Relaxed crystal structures

BaCu2Te2 (Pnma), relaxed in HSEsol:
{"group": "Pnma", "cell": {"a": 10.043, "b": 4.408, "c": 11.352}, "sites": [["Ba", "4c", 0.2424, 0.25, 0.1779], ["Cu", "4c", 0.054, 0.25, 0.8888], ["Cu", "4c", 0.0767, 0.25, 0.4549], ["Te", "4c", 0.339, 0.25, 0.4623], ["Te", "4c", 0.4776, 0.25, 0.8304]]}

Ag2HgGeTe2S2 (C2), relaxed in r2SCAN+rVV10:
{"group": "C2", "cell": {"a": 8.627, "b": 11.452, "c": 6.315, "beta": 136.46}, "sites": [["Ag", "2a", 0, 0, 0], ["Ag", "2b", 0, 0.6771, 0.5], ["Hg", "2b", 0, 0.2383, 0.5], ["Ge", "2a", 0, 0.488, 0], ["S", "4c", 0.2731, 0.096, -0.0179], ["Te", "4c", 0.767, 0.8582, 0.487]]}
